Relaxed structures from a DFT study of C on As's site in InGaAs2 (P-4m2); In and Ga in alternate (001) planes (the real alloy is mostly random)

They can include metastable forms, forms that only their symmetry keeps from distorting, and reference structures, such as a clean host or a free molecule. Many lattices were held, and may come from another functional. Learned potentials proposed many of the starting structures, and made any amorphous part.

A supercell with the defect (31 As, 1 C, 16 Ga and 16 In atoms, charge -1), relaxed in r2SCAN:
64
Lattice="8.306 -8.306 0 8.306 8.306 0 0 0 11.8449" pbc="T T T"
In 8.296 -4.127 0.002
In 0.012 -0.004 0.002
In 8.293 -0.004 0.001
In 12.459 0.038 0.009
In 4.153 4.138 0.005
In 8.316 4.178 0.004
In 4.153 -3.851 0.243
In 4.153 -0.284 0.244
As 8.305 -6.221 1.597
C 4.153 -2.065 1.618
As 8.188 -2.068 1.611
As 12.459 -2.07 1.601
As 4.153 2.021 1.572
As 8.307 2.084 1.598
As 12.459 2.146 1.582
As 8.423 6.238 1.612
Ga 2.442 -2.088 2.743
Ga 5.864 -2.088 2.743
Ga 10.322 -2.088 2.944
Ga 6.29 6.218 2.946
Ga 2.091 2.047 2.959
Ga 6.215 2.047 2.959
Ga 10.397 2.079 2.964
Ga 14.522 2.079 2.963
As 10.372 -4.168 4.314
As 6.187 -4.115 4.263
As 2.108 -0.066 4.262
As 6.197 -0.066 4.263
As 10.375 -0.012 4.317
As 14.543 -0.011 4.317
As 6.24 4.137 4.315
As 10.424 4.191 4.263
In 4.153 -4.148 5.915
In 8.269 -4.13 5.89
In 12.458 -4.141 5.912
In 0.032 -0.002 5.895
In 4.152 0.016 5.905
In 8.273 -0.002 5.894
In 12.459 0.011 5.917
In 8.343 4.175 5.891
As 8.309 -6.222 7.52
As 4.153 -2.066 7.52
As 8.29 -2.071 7.519
As 12.459 -2.069 7.518
As 4.153 2.082 7.52
As 8.304 2.084 7.52
As 12.459 2.084 7.526
As 8.322 6.235 7.519
Ga 6.219 -6.212 8.914
Ga 2.084 -2.085 8.914
Ga 6.222 -2.084 8.913
Ga 10.375 -2.086 8.878
Ga 2.094 2.042 8.913
Ga 6.213 2.042 8.912
Ga 10.394 2.093 8.915
Ga 6.236 6.22 8.878
As 10.378 -4.165 10.247
As 10.379 -0.009 10.249
As 14.539 -0.009 10.249
As 6.234 4.14 10.248
As 6.166 -4.133 10.317
As 2.14 -0.036 10.316
As 6.165 -0.035 10.315
As 10.446 4.172 10.317

A supercell with the defect (31 As, 1 C, 16 Ga and 16 In atoms, charge -1), relaxed in HSE06:
64
Lattice="8.306 -8.306 0 8.306 8.306 0 0 0 11.8449" pbc="T T T"
In 8.294 -4.127 0.003
In 0.013 -0.006 0.003
In 8.293 -0.005 0.003
In 12.459 0.038 0.01
In 4.153 4.136 0.006
In 8.317 4.179 0.004
In 4.153 -3.852 0.243
In 4.153 -0.288 0.244
As 8.306 -6.221 1.594
C 4.153 -2.066 1.61
As 8.187 -2.068 1.61
As 12.459 -2.071 1.598
As 4.153 2.019 1.568
As 8.306 2.085 1.594
As 12.459 2.146 1.58
As 8.424 6.238 1.611
Ga 2.448 -2.087 2.738
Ga 5.858 -2.087 2.738
Ga 10.322 -2.088 2.946
Ga 6.289 6.218 2.946
Ga 2.091 2.048 2.96
Ga 6.214 2.048 2.96
Ga 10.395 2.079 2.963
Ga 14.523 2.08 2.963
As 10.373 -4.167 4.319
As 6.188 -4.112 4.265
As 2.11 -0.066 4.266
As 6.196 -0.066 4.266
As 10.374 -0.011 4.321
As 14.544 -0.011 4.321
As 6.239 4.139 4.319
As 10.424 4.194 4.264
In 4.153 -4.149 5.911
In 8.269 -4.131 5.889
In 12.459 -4.141 5.915
In 0.033 -0.004 5.894
In 4.153 0.015 5.905
In 8.272 -0.004 5.894
In 12.459 0.012 5.917
In 8.343 4.176 5.889
As 8.309 -6.222 7.515
As 4.153 -2.068 7.516
As 8.29 -2.071 7.516
As 12.459 -2.068 7.515
As 4.153 2.081 7.517
As 8.304 2.084 7.515
As 12.459 2.086 7.522
As 8.322 6.235 7.516
Ga 6.22 -6.214 8.914
Ga 2.084 -2.085 8.914
Ga 6.222 -2.085 8.913
Ga 10.376 -2.086 8.88
Ga 2.092 2.042 8.913
Ga 6.214 2.043 8.913
Ga 10.393 2.093 8.914
Ga 6.236 6.22 8.88
As 10.378 -4.165 10.253
As 6.166 -4.134 10.32
As 2.141 -0.036 10.32
As 6.166 -0.035 10.319
As 10.379 -0.009 10.254
As 14.54 -0.009 10.254
As 6.234 4.141 10.253
As 10.446 4.172 10.321

A supercell with the defect (31 As, 1 C, 16 Ga and 16 In atoms, charge -1), relaxed in PBEsol:
64
Lattice="8.306 -8.306 0 8.306 8.306 0 0 0 11.8449" pbc="T T T"
In 8.296 -4.124 0.006
In 0.013 -0.004 0.003
In 8.292 -0.004 0.001
In 12.459 0.043 0.013
In 4.153 4.14 0.006
In 8.316 4.181 0.005
In 4.153 -3.845 0.243
In 4.153 -0.288 0.244
As 8.306 -6.22 1.598
C 4.153 -2.062 1.612
As 8.181 -2.065 1.616
As 12.459 -2.068 1.603
As 4.153 2.018 1.569
As 8.306 2.086 1.597
As 12.459 2.155 1.584
As 8.431 6.24 1.617
Ga 2.453 -2.092 2.734
Ga 5.854 -2.091 2.733
Ga 10.32 -2.092 2.945
Ga 6.292 6.214 2.945
Ga 2.092 2.04 2.96
Ga 6.214 2.04 2.96
Ga 10.394 2.078 2.964
Ga 14.523 2.078 2.964
As 10.372 -4.172 4.314
As 6.185 -4.11 4.258
As 2.108 -0.077 4.26
As 6.199 -0.077 4.261
As 10.375 -0.013 4.318
As 14.544 -0.013 4.318
As 6.24 4.134 4.314
As 10.426 4.196 4.259
In 4.153 -4.146 5.914
In 8.267 -4.124 5.887
In 12.459 -4.137 5.913
In 0.033 -0.002 5.894
In 4.153 0.016 5.902
In 8.274 -0.002 5.894
In 12.459 0.014 5.917
In 8.344 4.183 5.887
As 8.309 -6.218 7.516
As 4.153 -2.064 7.521
As 8.29 -2.068 7.521
As 12.459 -2.066 7.519
As 4.153 2.084 7.518
As 8.303 2.088 7.516
As 12.459 2.088 7.526
As 8.322 6.238 7.521
Ga 6.221 -6.214 8.914
Ga 6.222 -2.087 8.914
Ga 10.376 -2.088 8.88
Ga 2.093 2.04 8.912
Ga 6.213 2.04 8.911
Ga 10.391 2.092 8.913
Ga 6.236 6.218 8.88
Ga 10.39 6.219 8.915
As 6.234 4.139 10.249
As 10.377 -4.167 10.25
As 6.165 -4.134 10.321
As 2.142 -0.037 10.318
As 6.162 -0.037 10.318
As 10.379 -0.01 10.251
As 14.539 -0.01 10.251
As 10.447 4.171 10.321

A supercell with the defect (31 As, 1 C, 16 Ga and 16 In atoms, charge -1), relaxed in RPBE:
64
Lattice="8.306 -8.306 0 8.306 8.306 0 0 0 11.8449" pbc="T T T"
In 8.296 -4.121 0.005
In 0.012 -0.002 0.003
In 8.292 -0.002 0.001
In 12.459 0.042 0.013
In 4.153 4.143 0.004
In 8.314 4.184 0.005
In 4.152 -3.847 0.242
In 4.152 -0.286 0.246
As 8.307 -6.218 1.599
C 4.153 -2.064 1.613
As 8.18 -2.063 1.621
As 12.459 -2.068 1.604
As 4.153 2.021 1.566
As 8.305 2.087 1.598
As 12.459 2.153 1.581
As 8.432 6.242 1.621
Ga 2.448 -2.091 2.738
Ga 5.858 -2.091 2.738
Ga 10.32 -2.094 2.942
Ga 6.293 6.212 2.943
Ga 2.093 2.04 2.96
Ga 6.214 2.04 2.96
Ga 10.395 2.077 2.964
Ga 14.524 2.077 2.964
As 10.371 -4.173 4.314
As 6.189 -4.108 4.258
As 2.106 -0.079 4.26
As 6.201 -0.079 4.26
As 10.376 -0.015 4.315
As 14.544 -0.015 4.316
As 6.24 4.133 4.313
As 10.423 4.197 4.258
In 4.153 -4.144 5.914
In 8.266 -4.124 5.89
In 12.459 -4.136 5.911
In 0.033 0 5.894
In 4.154 0.018 5.902
In 8.274 0 5.893
In 12.46 0.016 5.916
In 8.346 4.182 5.889
As 8.309 -6.218 7.519
As 4.153 -2.062 7.522
As 8.29 -2.067 7.522
As 12.459 -2.065 7.517
As 4.153 2.085 7.518
As 8.303 2.088 7.518
As 12.459 2.088 7.527
As 8.323 6.238 7.522
Ga 6.222 -6.214 8.915
Ga 6.222 -2.088 8.916
Ga 10.377 -2.089 8.878
Ga 2.092 2.037 8.912
Ga 6.214 2.037 8.911
Ga 10.39 2.092 8.914
Ga 6.236 6.218 8.878
Ga 10.39 6.218 8.916
As 10.377 -4.168 10.246
As 10.379 -0.011 10.249
As 14.538 -0.011 10.249
As 6.234 4.138 10.245
As 6.161 -4.139 10.321
As 2.145 -0.036 10.319
As 6.158 -0.036 10.318
As 10.449 4.167 10.321
